Relaxed surfaces of TcY6CdSi8O28 (P1)

Miller indices refer to the conventional cell with roughly a = 10.0 Å, b = 8.0 Å, c = 7.4 Å, alpha = 90.1°, beta = 68.7°, gamma = 90.3°. A slab's termination, or an adsorbate's site, needn't be the most stable one. Unless it was free, the lattice is the bulk crystal's, which may come from another functional.

A (001) slab (2 Cd, 56 O, 16 Si, 2 Tc and 12 Y atoms, net moment 6 μB), relaxed in r2SCAN with the first 33 atoms held:
88
Lattice="7.9884 0 0 -0.0866 10.0064 0 0 0 28.919" pbc="T T F"
O 0.583 7.672 11.877
O 5.552 1.032 12.073
O 5.99 5.877 12.158
O 1.931 5.373 12.333
O 1.858 0.299 12.374
Y 4.025 4.473 12.747
Y 7.888 4.416 12.762
Tc -0.043 9.325 12.776
Y 3.95 9.428 12.753
O 6.108 8.387 13.154
O 5.978 3.306 13.296
Si 5.975 1.71 13.494
Si 6.034 6.801 13.552
O 7.399 0.981 13.844
O 4.666 6.3 14.243
O 7.328 6.175 14.255
O 4.766 1.108 14.356
O 0.566 8.792 14.563
O 3.288 3.889 14.731
O 3.206 8.844 14.732
O 0.617 3.762 14.761
Si 1.987 3.23 15.423
Si 1.857 8.28 15.406
O 2.017 1.67 15.751
O 1.928 6.718 15.777
Cd 7.962 0.759 16.101
Y 0.024 5.527 16.247
Y 3.901 5.604 16.223
Y 3.945 0.489 16.255
O 5.975 4.544 16.542
O 5.99 9.651 16.596
O 1.99 4.134 16.843
O 1.783 9.176 16.817
O 0.554 1.233 7.934
O 3.329 1.247 7.926
O 0.471 6.021 7.917
O 3.256 6.229 7.898
Si 1.942 0.614 8.425
Si 1.903 5.605 8.486
O 1.878 9.029 8.748
O 2.02 4.018 8.883
Cd -0.023 7.823 9.115
Y 0.112 2.85 9.324
Y 3.758 7.803 9.302
Y 3.836 2.748 9.404
O 6.032 1.887 9.647
O 5.916 6.958 9.66
O 1.973 1.436 9.977
O 1.909 6.5 9.969
O 4.658 9.604 10.287
O 4.624 4.68 10.426
O 7.318 4.695 10.413
Si 5.977 5.577 10.484
Si 6.007 0.553 10.565
O 7.344 9.808 10.852
Si 1.866 1.724 11.585
Si 1.912 6.789 11.569
O 0.522 2.594 11.667
O 3.306 7.603 11.713
O 3.217 2.582 11.814
O 4.684 2.269 17.344
O 7.312 7.35 17.333
O 4.6 7.452 17.347
Si 6.006 8.283 17.401
Si 5.923 3.274 17.506
O 7.389 2.506 17.67
Si 1.911 4.439 18.498
Si 1.874 9.458 18.455
O 3.364 0.233 18.598
O 0.548 5.279 18.611
O 3.229 5.338 18.729
O 0.669 0.367 18.778
O 5.544 3.776 18.992
O 6.016 8.543 19.043
O 1.875 2.992 19.294
O 1.908 8.051 19.277
Tc 7.951 2.082 19.54
Y 7.798 7.154 19.641
Y 4.072 7.31 19.614
Y 4.107 2.107 19.662
O 6.249 1.053 20.053
O 5.955 5.922 20.402
Si 5.92 4.293 20.522
Si 6.064 9.452 20.503
O 7.412 3.568 20.672
O 4.593 9.041 20.986
O 7.374 8.776 21.097
O 4.73 3.519 21.259

A (1-10) slab (2 Cd, 56 O, 16 Si, 2 Tc and 12 Y atoms, net moment 6 μB), relaxed in r2SCAN with the first 40 atoms held:
88
Lattice="7.4192 0 0 -3.6324 12.2219 0 0 0 28.1056" pbc="T T F"
O 3.87 5.675 11.748
O -0.075 5.696 11.762
O 1.862 0.025 11.931
Si 0.223 0.223 12.197
Si 3.493 0.203 12.222
O -0.229 8.33 12.316
Y 3.775 3.503 12.412
O 4.06 8.314 12.396
O 1.906 7.228 12.506
Y 1.954 9.541 12.48
Y -1.814 9.811 12.588
Y 0.007 3.598 12.654
O 3.586 10.985 12.728
Si 0.333 6.894 12.761
Si 3.476 6.866 12.754
O 0.267 10.988 12.834
O 0.002 1.39 13.279
O 3.724 1.391 13.284
O 2.079 4.086 13.745
O 5.401 4.058 13.822
O 0.257 6.549 14.36
O 3.537 6.561 14.361
O 1.951 8.997 14.847
O -1.803 9.128 14.803
O 0.057 3.482 15.133
O -1.938 11.786 15.241
Si 5.826 3.733 15.342
Si 1.69 3.797 15.27
O 2.208 11.715 15.26
Y 3.782 0.792 15.521
Cd -1.86 6.98 15.454
Y 0.013 1.03 15.561
Tc 1.939 7.038 15.596
O 5.419 2.232 15.776
O 2.185 2.366 15.82
Si -1.534 10.323 15.829
Si 1.745 10.282 15.84
O 0.111 10.582 16.036
O 1.92 5.057 16.294
O 5.565 4.914 16.382
O -1.953 10.208 7.971
O 1.92 10.684 8.132
O 1.731 2 8.829
O 5.571 1.792 8.858
O 0.146 8.675 8.886
Si 1.668 9.311 9.049
Cd -2.044 12.097 9.019
O 5.855 4.681 9.098
Si -1.486 9.145 9.08
O 1.673 4.857 9.187
O -1.986 7.533 9.162
O 2.478 7.9 9.164
Y 3.77 6.1 9.51
Y -0.066 6.232 9.54
Tc 1.905 12.104 9.584
Si 5.365 3.187 9.663
Si 2.072 3.293 9.677
O 3.736 3.599 9.788
O 1.788 10.213 10.436
O -1.666 9.94 10.457
O 7.062 0.408 10.666
O 4.172 0.559 10.789
O 5.783 3.13 11.23
O 1.706 3.186 11.26
O 0.449 7.446 16.811
O 3.417 7.419 16.828
O -1.912 10.182 17.421
O 2.127 10.212 17.431
O 0.226 0.55 17.622
O 3.641 0.597 17.615
O -1.78 6.952 18.138
Si -0.131 7.244 18.34
Si 3.992 7.242 18.367
Y 1.943 4.239 18.518
Y 0.127 10.653 18.508
Y 5.625 4.506 18.572
Y 3.808 10.661 18.747
O -0.226 2.953 18.799
O 0.296 5.734 18.867
O 3.572 5.722 18.88
Si 0.355 1.413 18.999
Si 3.499 1.383 19.031
O 4.136 2.909 18.968
O 1.93 1.956 19.196
O 0.097 8.572 19.181
O 3.765 8.526 19.267
O 3.793 0.113 19.982
O -0.034 0.265 20.046

A (101) slab (2 Cd, 56 O, 16 Si, 2 Tc and 12 Y atoms, net moment 6 μB), relaxed in r2SCAN with the first 34 atoms held:
88
Lattice="7.9884 0 0 -0.0876 10.0643 0 0 0 28.6435" pbc="T T F"
Si 5.962 3.089 11.849
O 1.989 4.184 11.995
O 5.974 4.688 12.058
O 6.107 9.809 12.236
Y 0.023 5.606 12.519
Tc 0.044 0.685 12.605
Y 3.9 5.677 12.554
Y 4.036 0.776 12.66
O 1.858 1.674 12.986
O 1.927 6.794 12.996
O 5.552 2.414 13.272
Si 1.89 3.265 13.384
O 0.565 9.135 13.538
O 3.205 9.057 13.696
Si 1.856 8.184 13.799
O 0.54 3.828 14.033
O 3.236 3.76 14.12
O 7.399 1.16 14.524
O 7.314 6.214 14.556
O 4.604 6.272 14.611
Si 5.975 1.93 14.77
O 4.766 0.901 14.983
Si 5.999 6.802 15.261
O 1.782 7.866 15.44
O 5.989 8.363 15.606
O 5.978 3.226 15.722
Y 3.857 9.211 15.938
Cd 7.874 9.513 16.011
Y 7.888 4.399 16.096
Y 4.025 4.451 16.124
O 2.017 0.351 16.383
O 1.931 5.39 16.443
O 5.99 5.876 16.661
Si 1.889 6.952 16.829
O 7.205 8.768 7.739
O 4.568 3.697 8.046
O 4.434 9.242 8.011
O 7.278 4.084 8.233
Si 5.809 4.602 8.302
Si 5.977 9.575 8.358
O 1.879 0.778 8.681
O 6.165 1.093 8.67
O 5.664 6.154 8.673
Y 3.912 1.812 8.993
Cd 0.118 2.174 9.027
Y 7.738 7.229 9.212
O 2.108 3.249 9.491
Y 3.941 7.592 9.458
O 1.78 8.219 9.473
O 5.985 8.693 9.869
Si 1.82 9.803 9.904
Si 2.016 4.583 10.332
O 0.654 5.448 10.279
O 3.292 5.588 10.34
O 3.259 10.058 10.668
O 0.642 0.047 10.895
O 4.72 2.503 10.994
O 7.32 7.422 11.534
Si 6.051 8.388 11.476
O 7.424 2.411 11.562
O 4.679 7.563 11.695
O 0.617 2.578 17.138
Si 1.966 1.702 17.181
O 3.303 2.621 17.154
O 3.227 7.528 17.548
O 0.544 7.279 17.688
O 4.646 9.94 18.102
O 7.362 9.779 18.178
Si 5.968 5.523 18.301
O 4.646 4.592 18.475
O 7.273 4.598 18.455
O 1.982 1.426 18.833
Si 6.084 0.203 18.944
O 5.947 6.96 19.047
O 6.057 1.797 19.317
Y 3.962 2.589 19.251
Tc 7.696 8.061 19.287
Y 0.133 2.772 19.379
Y 3.926 8.313 19.598
O 1.457 8.959 19.796
O 1.902 4.142 20.011
Si 1.86 0.439 20.237
O 6.105 9.193 20.19
Si 1.804 5.712 20.269
O 0.402 6.442 20.342
O 3.117 6.509 20.539
O 3.434 0.463 20.592
O 0.716 1.29 20.934

A (110) slab (2 Cd, 56 O, 16 Si, 2 Tc and 12 Y atoms, net moment 6 μB), relaxed in r2SCAN with the first 39 atoms held:
88
Lattice="7.4192 0 0 -3.6302 12.3351 0 0 0 27.7966" pbc="T T F"
O 0.002 3.987 11.583
O 3.724 3.992 11.583
O 1.907 9.349 11.735
O -0.377 1.301 12.107
O 4.133 1.365 12.076
Si 0.334 9.55 12.104
Si 3.477 9.538 12.131
Y 0.013 6.186 12.289
Tc 5.57 0.038 12.397
Cd -1.859 12.224 12.432
Y 3.782 6.11 12.519
Si 0.223 2.738 12.571
Si 3.493 2.76 12.595
O 1.862 2.445 12.726
O 0.259 11.077 12.691
O 3.538 11.079 12.679
O -0.074 8.378 13.135
O 3.871 8.361 13.153
O 1.694 5.645 13.689
O -1.579 5.653 13.762
O -0.201 3.039 14.095
O 3.9 3.145 14.108
O 5.551 0.424 14.462
O 1.777 0.489 14.616
O 3.744 6.246 15.001
O 2.08 10.09 15.029
O -2.017 10.162 15.069
Y 1.818 2.721 15.233
Si 2.098 6.002 15.224
Si 5.378 6.006 15.267
Y 0.008 8.938 15.344
Y 3.776 8.684 15.401
Y 5.587 2.572 15.483
Si 1.691 11.554 15.549
Si -1.593 11.615 15.623
O -1.613 7.487 15.696
O 1.666 7.476 15.688
O 0.058 11.369 15.839
O 1.83 4.805 16.248
O -1.745 11.723 7.939
O 2.017 11.524 8.157
O -1.849 7.69 8.681
O 1.972 7.687 8.76
O 3.789 1.013 8.964
O 2.147 4.842 9.016
O 5.386 4.842 9.005
Si 2.187 0.505 9.051
Si 5.352 0.459 9.1
O 6.003 1.966 9.098
O 1.628 2.065 9.143
Y -1.811 9.881 9.197
Y 3.769 3.348 9.408
Y 0.048 3.596 9.368
Si -1.601 6.366 9.516
Y 1.957 9.736 9.475
Si 1.703 6.337 9.559
O 0.051 6.028 9.688
O -1.697 11.946 10.378
O -0.162 9.44 10.541
O 1.902 11.956 10.52
O 4.002 9.499 10.577
O 2.077 6.473 11.14
O 5.429 6.488 11.104
O 5.601 4.925 16.48
O 3.455 2.338 16.624
O 0.272 2.381 16.688
O 2.123 11.821 17.115
O -1.959 11.704 17.229
O 0.129 9.155 17.44
O 3.567 9.184 17.457
O 5.563 2.387 17.798
Si -0.277 2.48 18.215
Si 3.972 2.457 18.163
Y 0.045 11.362 18.307
Cd 1.872 5.269 18.417
Tc 5.584 5.493 18.417
Y 3.765 11.373 18.555
O -0.192 4.104 18.719
O 3.879 4.065 18.688
O 4.172 6.827 18.695
O -0.545 6.888 18.835
Si 3.396 8.331 18.829
Si 0.305 8.359 18.838
O 3.594 1.141 18.992
O 1.841 7.67 18.962
O 0.089 1.208 19.108
O 0.08 9.645 19.791
O 3.7 9.517 19.867

A (01-1) slab (2 Cd, 56 O, 16 Si, 2 Tc and 12 Y atoms, net moment 6 μB), relaxed in r2SCAN with the first 30 atoms held:
88
Lattice="10.0068 0 0 -2.6232 10.5828 0 0 0 26.0203" pbc="T T F"
O 7.614 5.36 11.227
O 2.634 5.365 11.362
Y -0.544 4.134 11.606
Y 4.507 4.114 11.58
Y 2.904 9.384 11.619
Cd -1.864 9.549 11.568
Si 6.827 6.504 12.049
Si 1.78 6.516 12.099
O 1.136 2.524 12.333
O 6.328 2.639 12.284
O 5.425 5.963 12.63
O 0.352 6.025 12.737
O 4.751 9.206 12.868
O 2.647 7.478 13.041
O -0.126 8.915 13.13
O 9.668 0.077 13.181
O 4.561 0.157 13.179
O 7.736 7.266 13.152
O 3.93 3.379 13.566
O 8.885 3.408 13.593
Si 5.674 10.124 13.805
Si 0.632 10.139 13.911
Tc -0.613 7.142 14.232
Y 0.524 1.908 14.311
Y 5.639 1.928 14.286
Y 4.485 7.227 14.286
O 2.31 0.673 14.57
O 7.477 0.674 14.638
Si 3.282 3.916 14.945
Si 8.333 3.993 14.988
O 4.756 2.811 7.713
O 1.766 4.765 7.937
O 6.78 4.766 7.974
O -0.096 2.593 8.062
O 1.239 7.736 8.314
O 6.218 7.799 8.356
Si 5.5 4.009 8.494
Si 0.56 4.041 8.631
Y 4.51 1.227 9.136
Y 2.778 6.354 9.104
Y 7.74 6.38 9.074
Tc 9.463 1.193 9.286
O -0.55 4.999 9.289
O 4.525 5.002 9.358
Si 0.608 8.4 9.612
Si 5.65 8.456 9.681
O 5.955 3.042 9.865
O -0.97 8.249 9.885
O 1.181 9.899 9.922
O 6.194 10.02 9.869
O 4.069 8.257 9.952
O 1.107 3.431 10.085
O 1.103 0.862 10.204
O 6.225 0.632 10.456
O 8.417 2.211 10.566
O 3.37 2.226 10.715
O 1.478 7.542 10.812
Si 6.795 2.075 10.879
Si 1.787 2.234 10.925
O 6.532 7.655 10.883
O 1.705 3.773 15.034
O 5.982 9.004 14.998
O 6.729 3.831 15.157
O -1.155 5.511 15.234
O 1.188 9.505 15.308
O 3.871 5.366 15.375
O 1.037 6.927 15.454
O -1.496 8.265 15.627
O 4.156 2.93 15.955
O 9.067 2.983 15.982
O 3.38 8.247 16.037
O 6.234 6.767 16.09
Si 6.95 8.214 16.137
Si 1.772 8.245 16.212
O 5.73 1.101 16.562
O 0.606 1.173 16.563
Y 5.556 4.785 16.741
Cd 0.755 5.071 16.661
Y -0.397 10.229 16.904
Y 4.964 10.514 16.886
Si 4.62 2.009 17.35
Si -0.305 2.273 17.377
O 6.753 9.136 17.412
O 1.016 8.551 17.578
O 3.392 1.143 17.837
O 8.474 1.463 18.019
O 0.415 3.533 18.062
O 5.248 3.241 18.174

A (011) slab (2 Cd, 56 O, 16 Si, 2 Tc and 12 Y atoms, net moment 6 μB), relaxed in r2SCAN with the first 30 atoms held:
88
Lattice="10.0068 0 0 2.7614 10.546 0 0 0 25.9059" pbc="T T F"
Si 6.818 0.813 10.991
O 5.339 8.26 11.169
O 10.428 8.34 11.395
Y 5.639 4.183 11.603
Y 10.531 4.204 11.627
Y 7.178 9.457 11.596
Tc 12.086 9.391 11.672
Si 9.519 7.139 11.991
Si 4.473 7.19 11.986
O 0.986 0.012 12.073
O 6.181 0.301 12.366
O 8.118 7.636 12.609
O 3.044 7.751 12.563
O 2.31 4.283 12.887
O 7.477 4.351 12.895
O 10.306 6.161 13.005
O 5.327 6.296 13.019
O 4.561 2.832 13.198
O 9.668 2.823 13.277
O 11.548 10.106 13.418
O 6.518 10.23 13.572
Si 8.297 3.363 13.896
Si 3.255 3.471 13.897
Cd 0.759 1.068 14.145
Y 5.527 1.095 14.315
Y 7.199 6.331 14.289
Y 2.148 6.36 14.273
O 7.374 2.305 14.671
O 3.746 4.759 14.762
Si 11.025 9.687 14.898
O 4.89 0.184 7.771
O 9.466 0.081 7.906
O 4.321 8.679 7.915
O 9.669 8.79 8.049
O 8.748 5.808 8.23
O 3.937 5.81 8.33
Si 8.352 9.486 8.547
Si 3.259 9.614 8.604
Cd 10.537 7.018 8.793
Y 5.491 7.235 9
Y 4.53 1.685 9.237
Y 9.51 1.754 9.233
O 7.27 8.547 9.337
O 1.353 0.297 9.417
Si 3.307 5.167 9.63
Si 8.291 5.224 9.617
O 3.921 3.674 9.947
O 8.884 3.722 9.941
O 1.717 5.316 9.891
O 2.58 8.784 9.88
O 6.719 5.362 10.01
O 8.693 10.439 9.974
O 6.327 2.292 10.551
O 8.421 0.566 10.823
O 1.12 2.299 10.763
O 9.188 6.064 10.798
Si 1.77 0.827 10.898
O 3.379 0.803 10.922
O 4.143 6 10.873
Si 5.983 9.639 14.941
O 2.525 2.454 14.963
O 8.584 4.485 15.119
O 4.414 9.776 15.176
O 9.452 9.843 15.225
O 6.596 8.196 15.387
O 11.563 8.215 15.356
O 9.153 0.091 15.9
O 4.086 0.057 15.953
O 11.089 4.958 16.016
O 5.997 5.163 16.089
O 8.994 6.79 16.076
Si 4.396 5.268 16.208
O 3.795 6.77 16.23
Si 9.498 5.248 16.339
O 5.422 2.028 16.599
O 10.486 2.115 16.62
Y 3.247 8.803 16.704
Y 8.293 8.789 16.73
Tc 2.127 3.166 16.774
Y 7.264 3.274 16.836
Si 4.412 1.001 17.328
Si 9.514 0.985 17.322
O 3.64 4.311 17.283
O 8.869 4.604 17.64
O 3.011 1.725 17.727
O 8.177 1.63 17.846
O 3.007 10.356 18.135
O 7.795 10.345 18.196
